Relaxed structures: P4/mmm FePd(100) on P42/nmc ZrO2(100)

2 cells of FePd(100) on 1 of ZrO2(100), with [001] along [010]; the film is strained by −3.4% and −3.7% in the plane and +3.9% along its normal. The learned potential PET-MAD placed the film on the substrate, for up to three pairs of terminations. DFT then relaxed up to 6 Å on each side of the interface, with the rest of the substrate held and the rest of the film rigid, and the same atoms of each slab alone.

The interface (10 Fe, 22 O, 10 Pd and 11 Zr atoms), relaxed in r2SCAN+rVV10:
53
Lattice="3.5958 0 0 0 5.2012 0 0 0 46.08" pbc="T T F"
O 1.797 0.977 6.836
O 1.797 3.428 6.891
Zr 0 2.107 7.175
Zr 1.799 4.759 8.441
O 0.001 0.749 8.695
O 3.594 3.389 8.728
O 1.795 4.185 10.505
O 1.799 1.598 10.659
Zr 0.003 2.546 10.662
Zr 1.798 0 12.347
O 0 1.041 12.347
O 0 3.642 12.347
O 1.798 1.559 14.145
Zr 0 2.601 14.145
O 1.798 4.16 14.145
Zr 1.798 0 15.942
O 0 1.041 15.942
O 0 3.642 15.942
O 1.798 1.559 17.74
Zr 0 2.601 17.74
O 1.798 4.16 17.74
Zr 1.798 0 19.538
O 0 1.041 19.538
O 0 3.642 19.538
O 1.798 1.565 21.335
Zr 0 2.587 21.305
O 1.798 4.17 21.336
O 0.001 3.674 23.095
O 0.001 1.03 23.151
Zr 1.799 5.098 23.216
Zr 0 2.483 24.797
O 1.798 1.334 25.007
O 1.798 3.898 24.973
Fe 1.798 0.022 26.673
Fe 1.798 2.676 26.805
Pd 0 1.339 28.047
Pd 0 3.953 28.081
Fe 1.798 0.045 29.456
Fe 1.798 2.645 29.506
Pd 0 1.344 30.86
Pd 0 3.949 30.87
Fe 1.798 0.049 32.229
Fe 1.798 2.649 32.229
Pd 0 1.349 33.631
Pd 0 3.95 33.631
Fe 1.798 0.049 35.034
Fe 1.798 2.649 35.034
Pd 0 1.349 36.436
Pd 0 3.95 36.436
Fe 1.798 0.049 37.838
Fe 1.798 2.649 37.838
Pd 0 1.349 39.241
Pd 0 3.95 39.241

The strained slab of P4/mmm FePd(100) alone (10 Fe and 10 Pd atoms), relaxed in r2SCAN+rVV10:
20
Lattice="3.5958 0 0 0 5.2012 0 0 0 25.92" pbc="T T F"
Fe 1.798 0.09 6.874
Fe 1.798 2.691 6.874
Pd 0 1.391 8.055
Pd 0 3.991 8.055
Fe 1.798 0.09 9.444
Fe 1.798 2.691 9.444
Pd 0 1.39 10.867
Pd 0 3.991 10.867
Fe 1.798 0.09 12.259
Fe 1.798 2.691 12.259
Pd 0 1.39 13.661
Pd 0 3.991 13.661
Fe 1.798 0.09 15.063
Fe 1.798 2.691 15.063
Pd 0 1.39 16.466
Pd 0 3.991 16.466
Fe 1.798 0.09 17.868
Fe 1.798 2.691 17.868
Pd 0 1.39 19.27
Pd 0 3.991 19.27
